Relaxed structures from a DFT study of F on O's site next to interstitial H in Al2O3 (R-3c)

They can include metastable forms, forms that only their symmetry keeps from distorting, and reference structures, such as a clean host or a free molecule. Many lattices were held, and may come from another functional. Learned potentials proposed many of the starting structures, and made any amorphous part.

A supercell with the defect (32 Al, 1 F, 1 H and 47 O atoms), relaxed in r2SCAN:
81
Lattice="4.7596 8.2438 0 9.5191 0 0 4.7596 -2.7479 -8.6642" pbc="T T T"
Al 9.464 0.043 -8.362
Al 14.278 0.005 -8.414
Al 11.905 4.139 -8.435
Al 16.663 4.105 -8.421
O 5.685 -1.378 -7.587
O 10.447 -1.337 -7.636
O 7.846 -0.103 -7.571
O 15.004 1.496 -7.575
O 12.809 2.75 -7.596
O 8.051 2.75 -7.573
O 10.252 4.023 -7.581
O 15.003 4.012 -7.578
O 12.635 5.618 -7.585
O 17.375 5.603 -7.589
O 12.682 -0.138 -7.511
O 10.178 1.519 -7.48
Al 7.124 1.383 -6.721
Al 11.893 1.373 -6.745
Al 9.515 5.498 -6.75
Al 14.283 5.505 -6.746
Al 7.133 -1.377 -6.26
Al 11.919 -1.364 -6.271
Al 14.265 2.748 -6.264
Al 9.51 2.751 -6.231
O 4.038 -1.505 -5.414
O 8.793 -1.484 -5.428
O 6.408 0.103 -5.434
O 11.158 0.107 -5.417
O 8.573 1.382 -5.384
O 13.336 1.38 -5.43
O 6.4 2.642 -5.41
O 11.17 2.642 -5.402
O 8.787 4.236 -5.411
O 13.556 4.236 -5.408
O 10.983 5.493 -5.418
O 15.735 5.502 -5.425
Al 4.748 -0.01 -4.608
Al 9.51 0.001 -4.569
Al 7.139 4.12 -4.583
Al 11.9 4.123 -4.572
Al 7.128 1.372 -4.081
Al 11.887 1.374 -4.106
Al 9.532 5.497 -4.099
Al 14.285 5.493 -4.088
O 5.43 1.208 -3.363
O 3.289 0.004 -3.262
O 10.455 4.122 -3.26
O 7.866 5.42 -3.266
O 10.251 6.963 -3.25
O 14.995 6.993 -3.261
O 8.046 -0.001 -3.236
O 10.238 1.268 -3.249
O 7.861 2.884 -3.229
O 12.629 2.855 -3.249
O 5.701 4.106 -3.21
O 12.646 5.371 -3.239
Al 4.756 2.675 -2.461
Al 9.53 2.762 -2.405
Al 11.898 6.847 -2.398
Al 7.126 6.921 -2.413
Al 7.214 4.25 -1.959
Al 4.774 -0.009 -1.939
Al 9.509 0.01 -1.924
Al 11.929 4.103 -1.921
H 6.169 1.947 -1.612
O 6.407 -0.208 -1.072
O 1.648 -0.076 -1.093
O 4.029 1.49 -1.084
O 8.781 1.506 -1.081
O 10.991 2.747 -1.082
O 4.113 3.973 -1.072
O 8.859 4.046 -1.116
O 11.204 5.571 -1.074
O 6.408 5.707 -1.114
O 8.605 6.883 -1.086
O 13.37 6.866 -1.08
F 6.568 3.414 -0.544
Al 7.112 1.342 -0.297
Al 2.375 1.378 -0.244
Al 4.78 5.518 -0.225
Al 9.54 5.508 -0.244

A supercell with the defect (32 Al, 1 F, 1 H and 47 O atoms), relaxed in HSE06:
81
Lattice="4.7596 8.2438 0 9.5191 0 0 4.7596 -2.7479 -8.6642" pbc="T T T"
Al 9.463 0.042 -8.361
Al 14.278 0.005 -8.412
Al 11.905 4.139 -8.434
Al 16.663 4.103 -8.419
O 5.685 -1.378 -7.587
O 10.447 -1.337 -7.636
O 7.846 -0.103 -7.572
O 15.004 1.496 -7.575
O 8.051 2.75 -7.573
O 12.81 2.75 -7.596
O 10.252 4.023 -7.581
O 15.002 4.011 -7.578
O 12.635 5.618 -7.586
O 17.375 5.602 -7.588
O 12.682 -0.139 -7.511
O 10.178 1.519 -7.479
Al 9.516 5.498 -6.751
Al 7.124 1.383 -6.721
Al 11.893 1.372 -6.747
Al 14.283 5.505 -6.747
Al 7.133 -1.377 -6.259
Al 11.919 -1.364 -6.269
Al 14.265 2.748 -6.263
Al 9.51 2.75 -6.229
O 4.038 -1.505 -5.414
O 8.794 -1.484 -5.428
O 6.408 0.103 -5.433
O 11.158 0.107 -5.417
O 8.573 1.382 -5.383
O 13.336 1.38 -5.43
O 6.4 2.641 -5.41
O 11.17 2.642 -5.402
O 8.787 4.236 -5.411
O 13.556 4.236 -5.408
O 10.983 5.493 -5.419
O 15.734 5.502 -5.425
Al 4.748 -0.009 -4.609
Al 9.51 0.001 -4.57
Al 7.139 4.12 -4.585
Al 11.899 4.123 -4.574
Al 7.129 1.372 -4.078
Al 11.887 1.374 -4.105
Al 9.532 5.497 -4.097
Al 14.285 5.493 -4.087
O 5.43 1.209 -3.362
O 3.29 0.005 -3.262
O 10.455 4.122 -3.26
O 7.866 5.42 -3.267
O 14.995 6.994 -3.261
O 8.047 -0.001 -3.236
O 10.238 1.268 -3.249
O 7.861 2.885 -3.229
O 12.628 2.856 -3.249
O 5.701 4.107 -3.211
O 12.646 5.371 -3.239
O 10.25 6.964 -3.25
Al 4.754 2.677 -2.463
Al 9.53 2.762 -2.406
Al 11.898 6.846 -2.399
Al 7.126 6.923 -2.414
Al 7.215 4.251 -1.959
Al 4.775 -0.008 -1.937
Al 9.509 0.01 -1.923
Al 11.928 4.103 -1.92
H 6.173 1.946 -1.613
O 6.407 -0.21 -1.072
O 1.648 -0.076 -1.093
O 4.03 1.491 -1.084
O 8.781 1.505 -1.08
O 10.99 2.747 -1.082
O 4.112 3.973 -1.071
O 8.859 4.045 -1.116
O 11.204 5.57 -1.074
O 6.409 5.709 -1.115
O 8.605 6.883 -1.086
O 13.37 6.866 -1.08
F 6.565 3.415 -0.547
Al 7.114 1.338 -0.295
Al 2.375 1.378 -0.246
Al 4.781 5.518 -0.226
Al 9.54 5.508 -0.246

A supercell with the defect (32 Al, 1 F, 1 H and 47 O atoms), relaxed in PBEsol:
81
Lattice="4.7596 8.2438 0 9.5191 0 0 4.7596 -2.7479 -8.6642" pbc="T T T"
Al 9.469 0.041 -8.363
Al 14.282 0.005 -8.412
Al 11.904 4.138 -8.433
Al 16.661 4.107 -8.418
O 5.688 -1.379 -7.587
O 10.45 -1.338 -7.632
O 7.846 -0.105 -7.573
O 15.004 1.498 -7.577
O 12.81 2.749 -7.597
O 8.051 2.752 -7.573
O 10.251 4.021 -7.58
O 15.001 4.011 -7.578
O 12.635 5.62 -7.586
O 17.375 5.604 -7.588
O 12.688 -0.144 -7.506
O 10.171 1.52 -7.473
Al 9.516 5.498 -6.751
Al 7.125 1.383 -6.722
Al 11.891 1.371 -6.749
Al 14.284 5.506 -6.749
Al 7.134 -1.377 -6.258
Al 11.917 -1.366 -6.266
Al 14.265 2.748 -6.262
Al 9.509 2.753 -6.225
O 4.038 -1.509 -5.413
O 8.794 -1.485 -5.427
O 6.409 0.105 -5.433
O 11.159 0.107 -5.417
O 8.57 1.384 -5.381
O 13.334 1.38 -5.431
O 6.4 2.641 -5.41
O 11.171 2.641 -5.402
O 8.788 4.238 -5.411
O 13.557 4.238 -5.409
O 10.982 5.493 -5.418
O 15.733 5.503 -5.424
Al 4.746 -0.012 -4.613
Al 9.509 0.003 -4.57
Al 7.138 4.122 -4.586
Al 11.9 4.123 -4.574
Al 7.126 1.373 -4.076
Al 11.888 1.373 -4.104
Al 9.531 5.495 -4.094
Al 14.285 5.495 -4.087
O 5.425 1.208 -3.366
O 3.291 0.004 -3.261
O 10.456 4.122 -3.258
O 7.864 5.417 -3.267
O 10.25 6.966 -3.25
O 14.994 6.995 -3.259
O 8.048 0 -3.236
O 10.238 1.266 -3.249
O 7.862 2.885 -3.232
O 12.627 2.858 -3.249
O 5.701 4.109 -3.214
O 12.644 5.371 -3.239
Al 4.756 2.681 -2.465
Al 9.531 2.76 -2.407
Al 11.898 6.849 -2.401
Al 7.128 6.917 -2.415
Al 7.206 4.235 -1.957
Al 4.773 -0.006 -1.94
Al 9.51 0.009 -1.922
Al 11.929 4.104 -1.918
H 6.197 1.966 -1.65
O 6.406 -0.201 -1.072
O 1.651 -0.08 -1.092
O 4.039 1.495 -1.082
O 8.786 1.506 -1.08
O 10.991 2.748 -1.081
O 4.112 3.975 -1.075
O 8.853 4.04 -1.114
O 11.203 5.574 -1.074
O 6.406 5.699 -1.114
O 8.603 6.882 -1.088
O 13.367 6.867 -1.079
F 6.559 3.403 -0.516
Al 7.118 1.347 -0.293
Al 2.379 1.378 -0.245
Al 4.777 5.518 -0.224
Al 9.538 5.508 -0.247

A supercell with the defect (32 Al, 1 F, 1 H and 47 O atoms), relaxed in RPBE:
81
Lattice="4.7596 8.2438 0 9.5191 0 0 4.7596 -2.7479 -8.6642" pbc="T T T"
Al 9.465 0.042 -8.362
Al 14.28 0.005 -8.412
Al 11.904 4.138 -8.433
Al 16.662 4.109 -8.418
O 5.683 -1.38 -7.588
O 10.445 -1.338 -7.634
O 7.846 -0.101 -7.572
O 15.006 1.495 -7.577
O 12.806 2.749 -7.597
O 8.048 2.752 -7.572
O 10.254 4.024 -7.579
O 15.003 4.015 -7.578
O 12.638 5.616 -7.586
O 17.376 5.602 -7.589
O 12.691 -0.138 -7.503
O 10.173 1.516 -7.472
Al 9.515 5.498 -6.752
Al 7.124 1.384 -6.721
Al 11.892 1.371 -6.747
Al 14.284 5.506 -6.749
Al 7.133 -1.378 -6.258
Al 11.918 -1.366 -6.269
Al 14.264 2.748 -6.262
Al 9.51 2.753 -6.225
O 4.036 -1.506 -5.412
O 8.792 -1.481 -5.428
O 6.407 0.101 -5.433
O 11.157 0.103 -5.416
O 8.574 1.384 -5.38
O 13.338 1.38 -5.429
O 6.397 2.644 -5.41
O 11.169 2.645 -5.401
O 8.786 4.234 -5.41
O 13.555 4.234 -5.408
O 10.986 5.492 -5.418
O 15.737 5.503 -5.425
Al 4.746 -0.012 -4.614
Al 9.509 0.002 -4.57
Al 7.138 4.121 -4.587
Al 11.902 4.123 -4.573
Al 7.127 1.372 -4.076
Al 11.889 1.374 -4.103
Al 9.532 5.495 -4.095
Al 14.286 5.493 -4.087
O 5.428 1.21 -3.367
O 3.287 0.004 -3.261
O 10.453 4.122 -3.259
O 7.866 5.422 -3.269
O 10.252 6.962 -3.25
O 14.996 6.991 -3.26
O 8.043 -0.001 -3.235
O 10.24 1.27 -3.248
O 7.862 2.881 -3.229
O 12.632 2.854 -3.247
O 5.698 4.107 -3.211
O 12.648 5.374 -3.239
Al 4.762 2.678 -2.46
Al 9.532 2.761 -2.407
Al 11.898 6.847 -2.4
Al 7.127 6.918 -2.415
Al 7.209 4.24 -1.961
Al 4.774 -0.006 -1.94
Al 9.508 0.01 -1.921
Al 11.931 4.103 -1.918
H 6.187 1.956 -1.646
O 6.403 -0.199 -1.072
O 1.648 -0.075 -1.092
O 4.037 1.491 -1.08
O 8.78 1.505 -1.081
O 10.995 2.747 -1.081
O 4.112 3.978 -1.074
O 8.854 4.046 -1.116
O 11.203 5.57 -1.074
O 6.404 5.697 -1.114
O 8.607 6.882 -1.088
O 13.371 6.867 -1.079
F 6.563 3.396 -0.525
Al 7.109 1.353 -0.304
Al 2.378 1.378 -0.245
Al 4.777 5.518 -0.223
Al 9.539 5.509 -0.247
